Relaxed structures from a DFT study of Cd on Ta's site in Ta2O5 (C2/c)

They can include metastable forms and reference structures, such as a clean host or a free molecule. Learned potentials proposed many of the starting structures, and made any amorphous part.

A periodic cell (CdO50Ta19, charge -3), relaxed in HSE06:
70
Lattice="6.4114 -7.3006 0.0282 -7.7548 -2.4335 5.341 -5.068 -7.3006 -5.3974" pbc="T T T"
Ta -0.748 -13.436 -4.133
O -5.635 -7.027 -4.069
Cd -3.672 -6.157 -3.953
Ta -3.627 -10.99 -3.94
O -1.766 -10.082 -3.402
O -1.829 -14.944 -3.342
O 2.043 -11.743 -2.789
O -4.266 -9.445 -2.837
O -7.175 -9.975 -2.596
O -0.795 -7.565 -2.574
O -0.746 -12.439 -2.548
O -3.253 -11.782 -2.063
O 3.147 -9.354 -1.984
O -3.261 -6.985 -1.828
Ta -1.449 -10.988 -1.465
Ta -7.851 -8.49 -1.463
O -6.099 -12.607 -1.413
Ta -1.491 -6.065 -1.446
Ta 2.087 -10.908 -1.253
O 0.302 -10.212 -1.31
Ta -4.283 -8.505 -1.266
O -6.072 -7.825 -1.333
O 0.327 -5.413 -1.311
Ta -4.369 -13.461 -1.244
Ta 2.097 -6.062 -1.244
O -8.819 -11.87 -0.766
O -2.433 -14.254 -0.674
O -2.451 -9.397 -0.677
O 3.935 -6.952 -0.683
O -2.464 -4.515 -0.674
O -5.029 -14.887 -0.445
O 1.473 -7.603 -0.154
O -4.933 -10.003 -0.125
O -4.95 -5.118 -0.13
O 1.455 -2.726 -0.126
O -7.844 -14.352 0.095
O -1.445 -11.883 0.123
O -7.826 -9.467 0.082
O -1.424 -7.029 0.146
O -1.46 -2.186 0.091
O -10.235 -10.237 0.532
O -3.96 -12.524 0.662
O -3.959 -7.649 0.705
O 2.397 -5.203 0.65
O -3.938 -2.744 0.725
Ta -8.548 -10.962 1.209
Ta -2.105 -8.53 1.219
Ta -8.537 -6.095 1.231
O -6.726 -11.647 1.281
O -6.739 -6.758 1.317
O -0.351 -4.313 1.338
Ta -2.145 -3.651 1.251
Ta -4.974 -10.975 1.426
O -0.335 -9.215 1.374
Ta -4.967 -6.084 1.422
Ta 1.437 -8.483 1.459
O -3.123 -10.059 2.001
O -3.105 -5.214 1.984
O -9.391 -7.567 2.07
O -5.642 -9.47 2.53
O 0.8 -6.948 2.456
O -5.587 -4.622 2.555
O -2.124 -7.57 2.789
O -8.516 -5.064 2.757
O -4.625 -6.977 3.346
O -4.621 -2.087 3.352
Ta -2.778 -10.916 3.935
Ta -2.753 -6.086 3.935
O -0.991 -10.254 4.028
Ta -5.631 -3.636 4.138

A periodic cell (CdO50Ta19, charge -2, net moment 1 μB), relaxed in HSE06:
70
Lattice="6.4114 -7.3006 0.0282 -7.7548 -2.4335 5.341 -5.068 -7.3006 -5.3974" pbc="T T T"
Ta -0.753 -13.449 -4.116
O -5.634 -7.017 -4.061
Ta -3.617 -10.943 -3.987
Cd -3.667 -6.184 -3.904
O -1.769 -10.083 -3.399
O -1.836 -14.948 -3.335
O 2.038 -11.737 -2.807
O -4.259 -9.44 -2.838
O -7.19 -9.991 -2.576
O -0.798 -7.57 -2.57
O -0.77 -12.423 -2.544
O -3.265 -11.763 -2.05
O 3.156 -9.353 -1.982
O -3.26 -6.987 -1.805
Ta -1.391 -10.946 -1.454
Ta -7.839 -8.509 -1.47
Ta -4.252 -13.298 -1.354
Ta -1.483 -6.077 -1.441
O -6.057 -12.722 -1.35
Ta 2.123 -10.926 -1.265
O 0.334 -10.195 -1.287
Ta -4.283 -8.507 -1.261
O -6.081 -7.819 -1.331
O 0.328 -5.407 -1.305
Ta 2.092 -6.064 -1.24
O -8.816 -11.873 -0.766
O -2.55 -14.296 -0.675
O -2.447 -9.399 -0.676
O 3.929 -6.949 -0.67
O -2.456 -4.511 -0.665
O -5.022 -14.905 -0.458
O 1.437 -2.726 -0.168
O -4.937 -10.009 -0.129
O 1.469 -7.595 -0.145
O -4.943 -5.121 -0.139
O -7.834 -14.365 0.101
O -1.458 -11.908 0.093
O -7.832 -9.459 0.087
O -1.461 -2.186 0.101
O -1.423 -7.027 0.157
O -10.245 -10.235 0.52
O -3.96 -12.521 0.656
O -3.961 -7.655 0.712
O 2.401 -5.186 0.661
O -3.936 -2.746 0.728
Ta -8.552 -10.951 1.204
Ta -2.111 -8.53 1.229
O -6.735 -11.64 1.284
O -6.748 -6.75 1.3
Ta -8.555 -6.091 1.252
Ta -2.131 -3.666 1.255
Ta -4.978 -10.975 1.428
O -0.333 -9.212 1.378
Ta 1.442 -8.511 1.443
Ta -4.977 -6.083 1.41
O -0.339 -4.307 1.369
O -3.126 -10.06 2.006
O -3.094 -5.219 1.985
O -9.401 -7.569 2.076
O -5.644 -9.469 2.536
O 0.812 -6.929 2.461
O -5.58 -4.617 2.543
O -2.121 -7.581 2.805
O -8.511 -5.063 2.766
O -4.64 -2.073 3.347
O -4.617 -6.973 3.355
Ta -2.78 -10.907 3.949
Ta -2.789 -6.113 3.941
O -0.992 -10.246 4.026
Ta -5.632 -3.614 4.117

A periodic cell (CdO50Ta19, charge +3), relaxed in DD-RSH-CAM:
70
Lattice="6.4114 -7.3006 0.0282 -7.7548 -2.4335 5.341 -5.068 -7.3006 -5.3974" pbc="T T T"
Ta -0.809 -13.558 -4.092
Ta -3.485 -10.892 -4.054
O -5.591 -6.931 -4.088
Cd -3.622 -6.309 -3.919
O 1.154 -10.751 -3.583
O -1.706 -10.118 -3.384
O -1.828 -14.966 -3.25
O -4.183 -9.458 -2.889
O -0.75 -12.438 -2.585
O -7.146 -10.01 -2.594
O -0.837 -7.56 -2.63
O -3.242 -11.81 -2.103
O 3.149 -9.496 -1.993
O -3.271 -6.994 -1.822
Ta -1.307 -10.982 -1.453
Ta -1.472 -6.088 -1.48
O -6.032 -12.792 -1.408
Ta -7.811 -8.574 -1.439
O 0.344 -5.47 -1.363
Ta -4.154 -13.15 -1.276
Ta -4.248 -8.553 -1.295
O -6.057 -7.909 -1.339
O 0.436 -10.288 -1.235
Ta 2.12 -6.075 -1.232
Ta 2.228 -10.766 -0.862
O -8.813 -11.955 -0.796
O -2.408 -9.45 -0.691
O 3.985 -6.974 -0.678
O -2.643 -14.388 -0.618
O -2.438 -4.502 -0.628
O 1.46 -2.764 -0.253
O -4.887 -5.183 -0.227
O -4.881 -10.086 -0.139
O -1.542 -11.996 0.039
O 1.524 -7.507 0.006
O -7.708 -9.599 0.091
O -1.411 -7.021 0.141
O -1.418 -2.195 0.116
O -7.617 -14.329 0.151
O -10.23 -10.274 0.464
O 2.562 -5.145 0.593
O -4.024 -12.614 0.652
O -3.946 -7.713 0.675
O -6.394 -14.044 0.75
O -3.943 -2.727 0.751
Ta -8.626 -10.929 1.146
Ta -2.058 -8.495 1.143
O -6.778 -6.821 1.242
O -6.666 -11.879 1.257
O -0.32 -9.24 1.34
Ta -5.021 -6.19 1.314
Ta -8.564 -6.134 1.259
Ta -1.891 -3.665 1.256
O -0.189 -4.361 1.377
Ta -4.788 -10.867 1.486
Ta 1.36 -8.419 1.59
O -2.998 -5.221 1.945
O -3.098 -10.116 2.016
O -9.59 -7.543 2.093
O -5.528 -4.68 2.421
O -5.673 -9.577 2.569
O 0.711 -7.083 2.737
O -8.509 -5.078 2.744
O -2.118 -7.658 2.791
O -4.587 -7.017 3.275
O -4.585 -2.155 3.338
Ta -2.743 -6.042 3.657
Ta -2.671 -10.908 3.953
Ta -5.561 -3.732 3.992
O -7.33 -2.981 3.991

A periodic cell (CdO50Ta19, charge +2, net moment 1 μB), relaxed in DD-RSH-CAM:
70
Lattice="6.4114 -7.3006 0.0282 -7.7548 -2.4335 5.341 -5.068 -7.3006 -5.3974" pbc="T T T"
O 0.913 -13.735 -4.503
Ta -1.191 -13.426 -4.069
Ta -3.684 -10.758 -3.956
Cd -3.32 -6.252 -3.775
O -1.762 -10.096 -3.355
O -1.805 -14.978 -3.275
O -4.248 -9.317 -2.873
O 2.126 -11.852 -2.831
O -0.799 -12.445 -2.613
O -7.195 -10.005 -2.566
O -0.828 -7.571 -2.562
O -3.298 -11.777 -2.122
O 3.196 -9.388 -2.008
O -3.224 -6.994 -1.718
Ta -1.346 -10.861 -1.441
Ta -7.844 -8.597 -1.414
O -6.079 -7.848 -1.369
Ta -1.396 -6.09 -1.364
Ta -4.131 -13.222 -1.342
O -6.008 -12.885 -1.29
Ta 2.19 -10.998 -1.307
O 0.392 -10.257 -1.308
Ta 2.15 -6.085 -1.316
O 0.392 -5.44 -1.271
Ta -4.293 -8.475 -1.182
O -8.755 -11.961 -0.708
O -2.415 -9.415 -0.665
O -2.636 -14.376 -0.617
O 3.972 -6.893 -0.646
O -2.4 -4.49 -0.65
O -4.897 -5.139 -0.156
O 1.44 -2.731 -0.215
O -4.889 -10.048 -0.139
O -1.513 -11.974 -0.008
O 1.567 -7.501 -0.013
O -6.63 -15.149 0.093
O -7.697 -14.383 0.126
O -7.795 -9.502 0.139
O -1.417 -2.042 0.125
O -1.383 -7.024 0.229
O -10.209 -10.266 0.482
O -3.998 -12.614 0.641
O -3.949 -7.671 0.717
O 2.454 -5.114 0.69
O -3.921 -2.737 0.702
Ta -8.509 -10.986 1.235
Ta -2.109 -8.509 1.246
Ta -8.531 -6.092 1.247
Ta -2.079 -3.497 1.154
O -6.716 -11.673 1.313
O -0.346 -9.261 1.326
O -6.742 -6.766 1.258
Ta -4.974 -11.014 1.418
Ta -5.014 -6.093 1.377
O -0.326 -4.242 1.369
Ta 1.389 -8.587 1.454
O -3.011 -5.187 1.948
O -3.141 -10.057 2.013
O -9.307 -7.544 2.153
O -5.649 -9.511 2.522
O -5.511 -4.637 2.521
O 0.814 -7.095 2.663
O -8.465 -5.024 2.734
O -2.104 -7.631 2.854
O -4.553 -6.974 3.33
O -4.607 -2.125 3.342
Ta -2.744 -5.936 3.64
Ta -2.764 -10.883 3.845
O -0.968 -10.238 4.002
Ta -5.635 -3.647 4.091

A periodic cell (CdO50Ta19, charge +1), relaxed in DD-RSH-CAM:
70
Lattice="6.4114 -7.3006 0.0282 -7.7548 -2.4335 5.341 -5.068 -7.3006 -5.3974" pbc="T T T"
O 0.924 -14.21 -4.502
Ta -0.928 -13.307 -4.156
Ta -3.656 -10.821 -3.993
Cd -3.436 -6.111 -3.857
O -1.749 -10.047 -3.38
O -1.774 -14.884 -3.333
O -4.223 -9.377 -2.861
O 2.049 -11.804 -2.793
O -0.752 -12.403 -2.592
O -7.188 -9.958 -2.569
O -0.785 -7.513 -2.552
O -3.265 -11.748 -2.119
O 3.15 -9.395 -1.996
O -3.224 -6.969 -1.799
Ta -1.351 -10.857 -1.47
Ta -7.818 -8.496 -1.462
O -6.051 -7.79 -1.4
Ta -1.433 -6.056 -1.368
Ta -4.085 -13.185 -1.327
O -5.961 -12.869 -1.25
O 0.369 -10.209 -1.273
Ta 2.108 -6.072 -1.283
O 0.357 -5.394 -1.262
Ta 2.129 -11.019 -1.237
Ta -4.269 -8.451 -1.249
O -8.795 -11.848 -0.785
O -2.419 -9.385 -0.681
O 3.899 -6.947 -0.696
O -2.598 -14.319 -0.598
O -2.452 -4.507 -0.632
O -6.249 -16.282 -0.385
O -4.917 -10.014 -0.184
O 1.433 -2.687 -0.203
O 1.482 -7.52 -0.06
O -4.926 -5.146 -0.122
O -1.515 -11.925 0.001
O -7.879 -14.321 0.09
O -7.802 -9.435 0.086
O -1.493 -2.166 0.102
O -1.419 -7.024 0.195
O -10.207 -10.199 0.534
O -3.985 -12.561 0.664
O -3.955 -7.66 0.691
O 2.459 -5.159 0.693
O -3.938 -2.731 0.738
Ta -8.518 -10.898 1.247
Ta -2.102 -8.547 1.223
O -6.73 -11.617 1.268
O -6.719 -6.714 1.315
Ta -8.488 -6.029 1.286
Ta -2.143 -3.634 1.272
Ta -4.985 -10.944 1.369
O -0.328 -9.205 1.383
Ta -4.939 -6.099 1.443
O -0.331 -4.245 1.38
Ta 1.444 -8.515 1.463
O -3.156 -10.05 1.984
O -3.072 -5.204 2.025
O -9.343 -7.471 2.149
O -5.661 -9.497 2.529
O -5.571 -4.586 2.528
O 0.821 -7.065 2.688
O -2.118 -7.592 2.803
O -8.4 -4.924 2.759
O -4.611 -6.975 3.343
O -4.596 -2.079 3.36
Ta -2.967 -10.98 3.919
Ta -2.688 -6.136 3.903
Ta -5.41 -3.692 4.12
O -1.02 -10.116 4.224

A periodic cell (CdO50Ta19, net moment 1 μB), relaxed in DD-RSH-CAM:
70
Lattice="6.4114 -7.3006 0.0282 -7.7548 -2.4335 5.341 -5.068 -7.3006 -5.3974" pbc="T T T"
O 0.87 -14.013 -4.327
Ta -1.029 -13.275 -4.114
Ta -3.669 -10.81 -3.981
Cd -3.324 -6.123 -3.838
O -1.763 -10.067 -3.371
O -1.788 -14.892 -3.328
O -4.24 -9.364 -2.857
O 2.09 -11.791 -2.815
O -7.185 -9.967 -2.583
O -0.816 -7.552 -2.592
O -0.801 -12.404 -2.545
O -3.298 -11.745 -2.098
O 3.178 -9.377 -2.012
O -3.225 -6.982 -1.78
Ta -7.829 -8.529 -1.472
Ta -1.345 -10.833 -1.445
O -6.061 -7.817 -1.382
Ta -1.405 -6.09 -1.383
Ta -4.123 -13.199 -1.331
Ta 2.185 -10.969 -1.282
O 0.387 -10.217 -1.283
Ta 2.136 -6.091 -1.305
O 0.375 -5.43 -1.279
O -5.989 -12.9 -1.234
Ta -4.275 -8.464 -1.223
O -8.778 -11.84 -0.782
O -2.417 -9.38 -0.683
O 3.923 -6.935 -0.68
O -2.421 -4.51 -0.658
O -2.611 -14.336 -0.625
O 1.472 -2.727 -0.203
O -4.885 -10.028 -0.149
O 1.501 -7.54 -0.079
O -4.887 -5.123 -0.143
O -6.273 -15.877 -0.013
O -1.509 -11.914 0.016
O -8.018 -14.255 0.135
O -7.813 -9.44 0.091
O -1.456 -2.15 0.096
O -1.398 -7.028 0.195
O -10.221 -10.238 0.491
O -3.989 -12.599 0.646
O -3.935 -7.664 0.697
O 2.374 -5.176 0.711
O -3.922 -2.73 0.726
Ta -8.527 -10.947 1.188
Ta -8.478 -6.068 1.244
Ta -2.137 -3.635 1.242
O -6.719 -11.623 1.27
Ta -2.106 -8.52 1.26
O -6.695 -6.721 1.276
Ta -4.961 -10.99 1.405
O -0.323 -9.207 1.353
Ta 1.434 -8.528 1.449
Ta -4.926 -6.067 1.412
O -0.336 -4.254 1.384
O -3.134 -10.055 1.992
O -3.05 -5.207 2.006
O -9.286 -7.531 2.131
O -5.654 -9.502 2.51
O -5.53 -4.612 2.514
O 0.814 -7.064 2.66
O -8.504 -5.032 2.728
O -2.124 -7.594 2.825
O -4.607 -6.984 3.335
O -4.602 -2.082 3.341
Ta -2.8 -10.912 3.921
Ta -2.759 -6.094 3.943
O -0.968 -10.342 3.957
Ta -5.588 -3.629 4.077

A periodic cell (CdO50Ta19, charge -1), relaxed in DD-RSH-CAM:
70
Lattice="6.4114 -7.3006 0.0282 -7.7548 -2.4335 5.341 -5.068 -7.3006 -5.3974" pbc="T T T"
Ta -0.821 -13.424 -4.17
O -5.762 -7.104 -4.154
Cd -3.819 -6.4 -3.997
Ta -3.603 -10.95 -3.943
O -1.733 -10.057 -3.383
O -1.887 -14.931 -3.325
O -4.244 -9.455 -2.819
O -3.49 -4.466 -2.833
O -0.864 -7.433 -2.694
O -0.717 -12.46 -2.575
O -7.208 -9.945 -2.614
O -3.168 -11.793 -2.07
O 3.143 -9.326 -1.959
O -3.283 -7.011 -1.83
Ta -1.435 -10.97 -1.558
O 0.465 -10.404 -1.484
Ta -7.853 -8.46 -1.485
O -6.125 -12.641 -1.406
Ta -1.539 -6.143 -1.369
O 0.261 -5.433 -1.374
O -6.071 -7.844 -1.35
Ta -4.401 -13.457 -1.174
Ta -4.297 -8.537 -1.236
Ta 2.036 -6.049 -1.25
Ta 2.226 -10.881 -1.099
O -8.823 -11.882 -0.766
O -2.408 -9.417 -0.684
O 3.874 -6.959 -0.699
O -2.444 -14.257 -0.613
O -2.425 -4.564 -0.546
O -5.019 -14.836 -0.311
O -4.907 -5.161 -0.175
O -4.921 -9.997 -0.098
O 1.436 -7.57 -0.123
O 1.468 -2.731 -0.128
O -7.818 -9.474 0.036
O -7.874 -14.367 0.082
O -1.403 -11.817 0.121
O -1.478 -2.23 0.092
O -1.421 -7.067 0.171
O -10.224 -10.255 0.473
O -3.939 -12.449 0.625
O 2.376 -5.195 0.633
O -3.951 -2.77 0.611
O -3.953 -7.664 0.698
Ta -8.531 -10.922 1.138
Ta -8.503 -5.894 1.157
O -6.726 -11.639 1.299
Ta -2.13 -8.586 1.252
O -6.787 -6.724 1.31
Ta -2.072 -3.692 1.297
O -0.348 -9.225 1.362
Ta -4.977 -6.106 1.409
O -0.31 -4.321 1.4
Ta -4.999 -10.942 1.469
Ta 1.383 -8.425 1.502
O -3.136 -10.059 2.036
O -3.121 -5.214 1.996
O -9.874 -7.285 2.264
O -5.672 -9.459 2.531
O 0.748 -6.975 2.518
O -5.581 -4.637 2.513
O -8.531 -5.011 2.745
O -2.14 -7.585 2.784
O -4.659 -6.988 3.319
O -4.634 -2.103 3.315
Ta -2.776 -6.11 3.919
Ta -2.782 -10.89 3.996
O -0.982 -10.28 4.042
Ta -5.622 -3.655 4.091

A periodic cell (CdO50Ta19, charge -3), relaxed in DD-RSH-CAM:
70
Lattice="6.4114 -7.3006 0.0282 -7.7548 -2.4335 5.341 -5.068 -7.3006 -5.3974" pbc="T T T"
Ta -0.761 -13.431 -4.14
O -5.643 -6.996 -4.069
Ta -3.625 -10.982 -3.936
Cd -3.664 -6.159 -3.945
O -1.766 -10.072 -3.396
O -1.828 -14.939 -3.335
O 2.058 -11.752 -2.766
O -4.253 -9.452 -2.818
O -0.763 -12.427 -2.567
O -7.189 -9.968 -2.614
O -0.81 -7.558 -2.595
O -3.252 -11.785 -2.073
O 3.146 -9.36 -1.991
O -3.26 -6.998 -1.831
Ta -1.453 -10.989 -1.472
Ta -7.855 -8.497 -1.469
Ta -1.499 -6.072 -1.456
O -6.103 -12.639 -1.413
O 0.302 -10.243 -1.307
Ta -4.277 -8.508 -1.257
O -6.072 -7.858 -1.334
O 0.325 -5.45 -1.312
Ta -4.363 -13.464 -1.236
Ta 2.093 -10.913 -1.244
Ta 2.101 -6.069 -1.236
O -8.817 -11.88 -0.759
O -2.427 -14.263 -0.667
O -2.45 -9.403 -0.668
O 3.934 -6.962 -0.678
O -2.461 -4.525 -0.667
O -5.012 -14.878 -0.43
O -4.917 -9.993 -0.106
O 1.485 -7.595 -0.134
O -4.937 -5.109 -0.111
O 1.467 -2.719 -0.111
O -7.861 -14.361 0.075
O -1.461 -11.892 0.104
O -7.837 -9.479 0.063
O -1.437 -7.037 0.128
O -1.474 -2.192 0.073
O -10.228 -10.238 0.519
O 2.389 -5.192 0.642
O -3.96 -12.516 0.657
O -3.96 -7.639 0.699
O -3.937 -2.736 0.721
Ta -8.551 -10.96 1.2
Ta -2.111 -8.522 1.214
Ta -8.541 -6.09 1.226
Ta -2.149 -3.645 1.243
O -6.723 -11.615 1.283
O -6.738 -6.725 1.316
O -0.352 -4.28 1.339
Ta -4.967 -10.969 1.433
O -0.336 -9.181 1.374
Ta -4.961 -6.079 1.43
Ta 1.444 -8.48 1.468
O -3.12 -10.048 2.008
O -3.103 -5.204 1.99
O -9.382 -7.553 2.077
O -5.629 -9.48 2.549
O 0.814 -6.958 2.475
O -5.572 -4.631 2.571
O -8.53 -5.053 2.738
O -2.138 -7.56 2.773
O -4.63 -6.988 3.338
O -4.622 -2.095 3.346
Ta -2.783 -10.919 3.928
Ta -2.764 -6.091 3.927
O -0.991 -10.287 4.028
Ta -5.625 -3.643 4.142

A periodic cell (CdO50Ta19, charge -2, net moment 1 μB), relaxed in DD-RSH-CAM:
70
Lattice="6.4114 -7.3006 0.0282 -7.7548 -2.4335 5.341 -5.068 -7.3006 -5.3974" pbc="T T T"
Ta -0.766 -13.439 -4.129
O -5.647 -6.989 -4.059
Ta -3.616 -10.932 -3.986
Cd -3.665 -6.201 -3.887
O -1.773 -10.071 -3.394
O -1.837 -14.939 -3.328
O 2.052 -11.752 -2.778
O -4.246 -9.445 -2.819
O -0.791 -12.409 -2.566
O -7.203 -9.979 -2.595
O -0.817 -7.559 -2.595
O -3.274 -11.771 -2.06
O 3.156 -9.362 -1.989
O -3.257 -7.001 -1.804
Ta -1.393 -10.944 -1.464
Ta -7.844 -8.511 -1.478
Ta -1.484 -6.082 -1.445
Ta -4.246 -13.302 -1.343
O -6.052 -12.758 -1.345
Ta 2.127 -10.926 -1.252
O 0.333 -10.222 -1.285
O -6.08 -7.85 -1.333
O 0.329 -5.441 -1.308
Ta -4.281 -8.515 -1.246
Ta 2.096 -6.068 -1.235
O -8.813 -11.882 -0.761
O -2.548 -14.299 -0.673
O -2.447 -9.404 -0.669
O 3.927 -6.958 -0.665
O -2.456 -4.521 -0.659
O -4.999 -14.919 -0.437
O 1.448 -2.714 -0.155
O -4.921 -10.004 -0.11
O 1.483 -7.583 -0.123
O -4.93 -5.112 -0.12
O -7.852 -14.373 0.082
O -1.478 -11.917 0.065
O -7.843 -9.469 0.067
O -1.433 -7.034 0.142
O -1.475 -2.191 0.081
O -10.234 -10.238 0.505
O -3.963 -12.515 0.651
O -3.959 -7.646 0.706
O 2.389 -5.173 0.653
O -3.935 -2.735 0.728
Ta -8.549 -10.953 1.192
Ta -2.113 -8.521 1.224
Ta -8.559 -6.085 1.243
Ta -2.136 -3.658 1.246
O -6.729 -11.613 1.287
O -6.748 -6.719 1.298
Ta -4.973 -10.969 1.439
O -0.332 -9.18 1.377
Ta -4.972 -6.081 1.418
O -0.34 -4.274 1.37
Ta 1.446 -8.509 1.452
O -3.124 -10.05 2.011
O -3.09 -5.207 1.992
O -9.393 -7.555 2.087
O 0.823 -6.941 2.488
O -5.63 -9.477 2.554
O -5.564 -4.627 2.558
O -8.527 -5.051 2.743
O -2.131 -7.572 2.787
O -4.616 -6.979 3.349
O -4.639 -2.081 3.34
Ta -2.786 -10.909 3.937
Ta -2.787 -6.117 3.935
O -0.993 -10.277 4.025
Ta -5.63 -3.617 4.115
